Relaxed structures: In0.5625Al0.4375As/In0.6875Ga0.3125As on InP(001)

Each layer is strained to the substrate's lattice, and an alloy is one quasirandom cell.

A superlattice of the two layers (Al11As48Ga6In31), relaxed in r2SCAN:
96
Lattice="8.3226 0 0 0 8.3226 0 0 0 35.783" pbc="T T T"
In 8.307 4.169 0.742
Al 4.175 4.168 0.797
In 4.176 8.308 0.864
In 8.305 8.307 0.859
As 2.165 4.248 2.204
As 6.157 4.155 2.275
As 2.077 8.234 2.405
As 6.243 0.003 2.473
Al 6.231 2.137 3.727
Al 2.091 6.178 3.719
Al 6.231 6.183 3.71
In 2.091 2.142 3.77
As 4.166 6.13 5.073
As 8.318 6.12 5.056
As 4.285 2.18 5.205
As 8.201 2.186 5.187
Al 4.196 4.196 6.588
Al 8.287 4.194 6.586
In 4.199 8.278 6.59
In 8.278 8.278 6.592
As 2.082 4.166 7.875
As 6.24 4.281 7.994
As 2.086 0.004 8.096
As 6.229 8.219 8.219
In 2.101 2.157 9.562
In 6.226 2.154 9.561
In 2.1 6.175 9.562
Al 6.227 6.18 9.56
As 4.277 6.106 11.05
As 8.213 6.191 10.975
As 0.002 2.117 11.099
As 4.165 2.209 11.173
In 4.202 8.282 12.527
In 8.278 8.276 12.542
Al 4.197 4.199 12.605
In 8.28 4.199 12.659
As 2.2 4.288 14.037
As 2.084 8.202 14.035
As 6.111 4.169 14.17
As 6.234 8.321 14.17
In 2.12 2.073 15.457
Al 6.204 2.07 15.51
Al 2.119 6.258 15.502
Al 6.207 6.258 15.52
As 0.007 6.241 16.793
As 8.236 2.085 16.863
As 4.158 6.35 16.918
As 4.248 1.979 16.985
In 4.171 4.18 18.407
In 8.313 4.181 18.399
Ga 4.173 8.313 18.425
In 8.314 8.307 18.42
As 2.19 0.004 19.888
As 2.079 4.159 19.944
As 6.135 8.318 19.905
As 6.245 4.164 19.96
In 2.121 2.077 21.506
In 6.203 2.076 21.508
In 2.126 6.247 21.495
In 6.205 6.246 21.491
As 0.001 2.071 23.03
As 8.316 6.254 22.995
As 4.178 6.144 23.119
As 4.162 2.185 23.151
Ga 4.179 4.184 24.601
In 8.3 4.181 24.581
In 4.182 8.31 24.58
In 8.297 8.306 24.581
As 2.181 4.259 26.033
As 6.139 4.162 26.118
As 2.08 8.228 26.093
As 6.238 0.002 26.179
In 2.11 2.089 27.507
Ga 6.201 2.081 27.518
Ga 2.119 6.242 27.5
Ga 6.212 6.243 27.51
As 0.006 6.224 28.813
As 8.222 2.096 28.897
As 4.164 6.326 28.923
As 4.251 1.993 29.005
In 4.18 4.18 30.439
In 8.305 4.183 30.44
Ga 4.183 8.304 30.416
In 8.31 8.3 30.422
As 2.196 8.321 31.874
As 6.133 8.307 31.904
As 2.083 4.157 31.975
As 6.241 4.168 32.008
In 2.128 2.055 33.511
In 6.199 2.054 33.52
In 2.131 6.262 33.505
In 6.199 6.263 33.522
As 0.004 2.031 35.028
As 0 6.286 35.008
As 4.17 6.159 35.149
As 4.16 2.156 35.166
